Relaxed structures: Pm-3m ScAl3(100) on P21/c HfO2(111)

6 cells of ScAl3(100) on 2 of HfO2(111), with [010] along [10-1]; the film is strained by +0.9% and −3.4% in the plane and +1.0% along its normal. The learned potential PET-MAD placed the film on the substrate, for up to three pairs of terminations. DFT then relaxed up to 6 Å on each side of the interface, with the rest of the substrate held and the rest of the film rigid, and the same atoms of each slab alone.

The interface (54 Al, 56 Hf, 112 O and 18 Sc atoms), relaxed in r2SCAN+rVV10:
240
Lattice="4.1785 6.7073 0 -10.3369 6.7073 0 0 0 44.8" pbc="T T F"
O -1.208 1.411 6.843
O -4.287 8.119 6.843
O -7.187 8.807 7.102
O 0.071 8.807 7.102
O -9.269 6.27 7.155
O -2.011 6.27 7.155
O -5.791 5.434 7.358
O 1.466 5.434 7.358
Hf -3.947 6.417 7.784
Hf 3.311 6.417 7.784
Hf -7.518 6.838 7.852
Hf -0.26 6.838 7.852
Hf -2.227 2.633 8.034
Hf -5.306 9.34 8.034
Hf 1.735 3.395 8.115
Hf -1.344 10.102 8.115
O -3.614 4.27 8.44
O -6.693 10.977 8.44
O -0.323 3.401 8.488
O -3.402 10.108 8.488
O -5.611 7.574 8.967
O 1.647 7.574 8.967
O -8.548 8.248 9.094
O -1.29 8.248 9.094
O -7.802 5.865 9.622
O -0.544 5.865 9.622
O -3.444 6.518 9.82
O 3.813 6.518 9.82
O -5.599 4.09 10.044
O 1.659 4.09 10.044
O -2.209 3.1 10.24
O -5.288 9.808 10.24
Hf -0.353 4.079 10.559
Hf -3.432 10.786 10.559
Hf -3.705 4.56 10.68
Hf -6.784 11.267 10.68
Hf -8.84 7.256 10.836
Hf -1.582 7.256 10.836
Hf -4.972 7.726 10.953
Hf 2.285 7.726 10.953
O -0.002 1.998 11.277
O -3.081 8.706 11.277
O -6.954 7.676 11.47
O 0.303 7.676 11.47
O -1.891 5.281 11.681
O -4.97 11.988 11.681
O -4.714 5.975 11.936
O 2.544 5.975 11.936
O -4.198 3.529 12.391
O -7.277 10.236 12.391
O 0.246 4.245 12.65
O -2.833 10.952 12.65
O -1.958 1.898 12.879
O -5.037 8.605 12.879
O -8.906 7.53 13.059
O -1.648 7.53 13.059
Hf -7.008 8.498 13.421
Hf 0.25 8.498 13.421
Hf -0.057 2.284 13.505
Hf -3.136 8.991 13.505
Hf -5.163 4.954 13.654
Hf 2.095 4.954 13.654
Hf -1.292 5.447 13.738
Hf -4.371 12.154 13.738
O -6.651 6.415 14.1
O 0.607 6.415 14.1
O -3.262 5.34 14.28
O -6.341 12.047 14.28
O 1.792 2.992 14.509
O -1.288 9.7 14.509
O -1.022 3.709 14.768
O -4.101 10.416 14.768
O -0.514 1.234 15.202
O -3.594 7.941 15.202
O -6.407 8.658 15.461
O 0.851 8.658 15.461
O -8.611 6.31 15.69
O -1.353 6.31 15.69
O -5.223 5.235 15.87
O 2.035 5.235 15.87
Hf -3.324 6.203 16.232
Hf -6.403 12.91 16.232
Hf -6.71 6.696 16.316
Hf 0.547 6.696 16.316
Hf -1.479 2.659 16.465
Hf -4.559 9.367 16.465
Hf -7.945 9.86 16.549
Hf -0.687 9.86 16.549
O -2.967 4.12 16.911
O -6.046 10.828 16.911
O 0.421 3.045 17.091
O -2.658 9.753 17.091
O -4.862 7.405 17.32
O 2.396 7.405 17.32
O -7.675 8.122 17.579
O -0.418 8.122 17.579
O -7.168 5.646 18.012
O 0.09 5.646 18.012
O -2.724 6.363 18.271
O -5.803 13.07 18.271
O -4.928 4.016 18.501
O 2.33 4.015 18.501
O -1.539 2.941 18.68
O -4.618 9.648 18.68
Hf 0.359 3.908 19.042
Hf -2.72 10.616 19.042
Hf -3.027 4.401 19.127
Hf -6.106 11.109 19.127
Hf -8.133 7.072 19.275
Hf -0.875 7.072 19.275
Hf -1.182 0.858 19.36
Hf -4.261 7.565 19.36
O 0.716 1.826 19.721
O -2.363 8.533 19.721
O -6.232 7.458 19.901
O 1.026 7.458 19.901
O -1.178 5.11 20.131
O -4.258 11.818 20.131
O -3.992 5.827 20.39
O 3.266 5.827 20.39
O -6.558 10.068 20.818
O -3.455 3.374 20.863
O 0.955 4.06 21.075
O -2.14 10.741 21.113
O -1.239 1.706 21.319
O -4.307 8.356 21.345
O -8.204 7.349 21.5
O -0.928 7.388 21.531
Hf -6.306 8.328 21.81
Hf 0.637 2.105 21.948
Hf 0.976 8.324 21.893
Hf -2.433 8.806 21.992
Hf -4.411 4.82 22.097
Hf 2.754 4.806 22.076
Hf -7.867 5.229 22.173
Hf -0.604 5.289 22.219
O -6 6.226 22.503
O 1.28 6.229 22.527
O -2.556 5.335 22.717
O -5.682 11.884 22.722
O -7.837 9.541 22.912
O -0.558 9.59 23.008
O -0.263 3.555 23.218
O -3.518 10.179 23.176
O 0.322 1.094 23.695
O -2.758 7.854 23.841
O -5.744 8.448 23.841
O -2.482 1.676 23.857
O -7.913 5.964 24.18
O 2.694 5.063 24.348
O -4.51 5.233 24.269
O -0.613 6.098 24.271
Hf -6.051 6.575 24.648
Hf -5.726 12.72 24.654
Hf 1.243 6.611 24.835
Hf -0.775 2.53 24.939
Hf -2.602 6.025 24.861
Hf -7.282 9.645 24.877
Hf -4.238 3.214 25.044
O -2.335 3.948 25.047
Hf -3.791 9.235 24.979
O -5.47 10.524 25.437
O -2.149 10.311 25.557
O 1.202 2.974 25.651
O 3.244 7.205 25.775
O -4.432 7.353 25.79
O -7.148 7.863 25.931
O 0.349 8.204 25.971
Al -5.369 10.9 27.333
Al -2.537 10.895 27.311
Al -7.853 6.927 27.399
Al 1.498 3.155 27.483
Al 3.898 6.725 27.493
Al -4.769 7.414 27.58
Al -4.05 4.672 27.692
Al -1.492 5.416 27.743
Al 1.129 5.84 27.731
Al -2.091 7.957 27.737
Al 0.57 8.599 27.753
Al -1.05 2.737 27.86
Al -6.678 8.698 29.308
Sc -3.921 9.35 29.448
Sc -7.321 11.461 29.505
Sc -6.017 5.903 29.563
Al -1.137 9.831 29.609
Sc 0.897 1.452 29.662
Al 0.192 4.254 29.735
Al -3.218 6.467 29.716
Al 2.301 7.561 29.668
Al -4.594 12.13 29.718
Sc -0.459 7.037 29.847
Sc -2.576 3.681 29.876
Al -4.968 7.625 31.64
Al -7.698 7.062 31.69
Al -2.219 8.196 31.737
Al -8.383 9.839 31.682
Al -5.641 10.378 31.652
Al -2.894 10.965 31.675
Al -6.297 13.164 31.7
Al -0.82 2.54 31.783
Al -4.32 4.817 31.76
Al -1.509 5.369 31.799
Al 1.295 5.907 31.764
Al 0.572 8.708 31.798
Sc 0.89 1.453 33.786
Sc -2.555 3.689 33.786
Al 0.213 4.249 33.788
Sc 2.979 4.807 33.786
Sc -6.001 5.925 33.786
Al -3.232 6.485 33.788
Sc -0.466 7.043 33.786
Al 2.303 7.602 33.788
Al -6.678 8.72 33.788
Sc -3.912 9.279 33.786
Al -1.143 9.838 33.788
Al -4.589 12.074 33.788
Al -0.832 2.576 35.869
Al 1.932 3.134 35.867
Al -4.278 4.812 35.869
Al -1.514 5.369 35.867
Al 1.257 5.93 35.869
Al 4.021 6.487 35.867
Al -7.724 7.047 35.869
Al -4.959 7.605 35.867
Al -2.189 8.165 35.869
Al 0.576 8.723 35.867
Al -5.634 10.401 35.869
Al -2.87 10.959 35.867
Sc 0.885 1.455 37.897
Sc -2.561 3.691 37.897
Al 0.208 4.252 37.913
Sc 2.974 4.809 37.897
Sc -6.007 5.927 37.897
Al -3.237 6.487 37.913
Sc -0.472 7.045 37.897
Al 2.298 7.605 37.913
Al -6.683 8.723 37.913
Sc -3.917 9.281 37.897
Al -1.148 9.841 37.913
Al -4.594 12.077 37.913

The strained slab of Pm-3m ScAl3(100) alone (54 Al and 18 Sc atoms), relaxed in r2SCAN+rVV10:
72
Lattice="4.1785 6.7073 0 -10.3369 6.7073 0 0 0 24" pbc="T T F"
Al -0.855 2.551 6.836
Al 1.912 3.11 6.833
Al -4.301 4.787 6.836
Al -1.534 5.345 6.833
Al 1.234 5.905 6.836
Al 4.001 6.463 6.833
Al -7.747 7.022 6.836
Al -4.98 7.581 6.833
Al -2.212 8.14 6.836
Al 0.555 8.699 6.833
Al -5.658 10.376 6.836
Al -2.89 10.935 6.833
Sc 0.867 1.433 8.933
Sc -2.578 3.668 8.933
Al 0.189 4.228 8.875
Sc 2.957 4.786 8.933
Sc -6.024 5.904 8.933
Al -3.257 6.463 8.875
Sc -0.489 7.022 8.933
Al 2.278 7.581 8.875
Al -6.702 8.699 8.875
Sc -3.935 9.258 8.933
Al -1.167 9.817 8.875
Al -4.613 12.053 8.875
Al -0.855 2.551 10.996
Al 1.912 3.109 10.987
Al -4.301 4.786 10.996
Al -1.533 5.345 10.987
Al 1.234 5.904 10.996
Al 4.002 6.463 10.987
Al -7.746 7.022 10.996
Al -4.979 7.581 10.987
Al -2.211 8.14 10.996
Al 0.556 8.699 10.987
Al -5.657 10.376 10.996
Al -2.89 10.934 10.987
Sc 0.867 1.432 13.051
Sc -2.578 3.667 13.051
Al 0.191 4.227 13.053
Sc 2.957 4.785 13.051
Sc -6.024 5.903 13.051
Al -3.255 6.463 13.053
Sc -0.489 7.021 13.051
Al 2.28 7.581 13.053
Al -6.701 8.699 13.053
Sc -3.935 9.257 13.051
Al -1.166 9.816 13.053
Al -4.611 12.052 13.053
Al -0.855 2.554 15.134
Al 1.909 3.112 15.132
Al -4.301 4.79 15.134
Al -1.536 5.348 15.132
Al 1.234 5.908 15.134
Al 3.998 6.466 15.132
Al -7.747 7.026 15.134
Al -4.982 7.584 15.132
Al -2.212 8.144 15.134
Al 0.553 8.701 15.132
Al -5.657 10.379 15.134
Al -2.893 10.937 15.132
Sc 0.862 1.434 17.162
Sc -2.584 3.669 17.162
Al 0.186 4.23 17.178
Sc 2.951 4.787 17.162
Sc -6.029 5.905 17.162
Al -3.26 6.466 17.178
Sc -0.494 7.023 17.162
Al 2.275 7.584 17.178
Al -6.705 8.702 17.178
Sc -3.94 9.259 17.162
Al -1.171 9.819 17.178
Al -4.616 12.055 17.178

The strained slab of Pm-3m ScAl3(100) alone (54 Al and 18 Sc atoms), relaxed in r2SCAN+rVV10:
72
Lattice="4.1785 6.7073 0 -10.3369 6.7073 0 0 0 24" pbc="T T F"
Sc 0.055 3.85 6.777
Sc -3.391 6.085 6.777
Sc 2.144 7.203 6.777
Sc -6.836 8.321 6.777
Sc -1.301 9.439 6.777
Sc -4.747 11.675 6.777
Al -2.712 3.291 6.915
Al -6.158 5.527 6.915
Al -0.623 6.644 6.915
Al -9.604 7.762 6.915
Al -4.069 8.88 6.915
Al -7.515 11.116 6.915
Al -0.99 2.173 8.856
Al -4.435 4.409 8.856
Al -1.668 4.967 8.86
Al 1.099 5.527 8.856
Al -7.881 6.644 8.856
Al -5.113 7.203 8.86
Al -2.346 7.762 8.856
Al 0.421 8.321 8.86
Al -8.559 9.439 8.86
Al -5.792 9.998 8.856
Al -3.024 10.557 8.86
Al -6.47 12.793 8.86
Al -2.712 3.29 10.947
Sc 0.055 3.849 10.934
Al -6.158 5.526 10.947
Sc -3.39 6.085 10.934
Al -0.623 6.644 10.947
Sc 2.144 7.203 10.934
Al -9.604 7.762 10.947
Sc -6.836 8.321 10.934
Al -4.069 8.88 10.947
Sc -1.301 9.439 10.934
Al -7.514 11.115 10.947
Sc -4.747 11.675 10.934
Al -0.989 2.173 13.002
Al -4.435 4.409 13.002
Al -1.667 4.965 13.003
Al 1.1 5.527 13.002
Al -7.88 6.645 13.002
Al -5.113 7.201 13.003
Al -2.345 7.763 13.002
Al 0.422 8.319 13.003
Al -8.559 9.437 13.003
Al -5.791 9.998 13.002
Al -3.024 10.555 13.003
Al -6.469 12.79 13.003
Sc 0.053 3.849 15.043
Sc -3.393 6.085 15.043
Sc 2.142 7.203 15.043
Sc -6.838 8.321 15.043
Sc -1.303 9.439 15.043
Sc -4.749 11.674 15.043
Al -2.713 3.292 15.105
Al -6.159 5.527 15.105
Al -0.624 6.645 15.105
Al -9.604 7.763 15.105
Al -4.069 8.881 15.105
Al -7.515 11.117 15.105
Al -0.99 2.174 17.178
Al -4.435 4.41 17.178
Al -1.669 4.97 17.171
Al 1.1 5.528 17.178
Al -7.881 6.646 17.178
Al -5.115 7.206 17.171
Al -2.346 7.763 17.178
Al 0.42 8.324 17.171
Al -8.56 9.442 17.171
Al -5.792 9.999 17.178
Al -3.025 10.56 17.171
Al -6.471 12.796 17.171
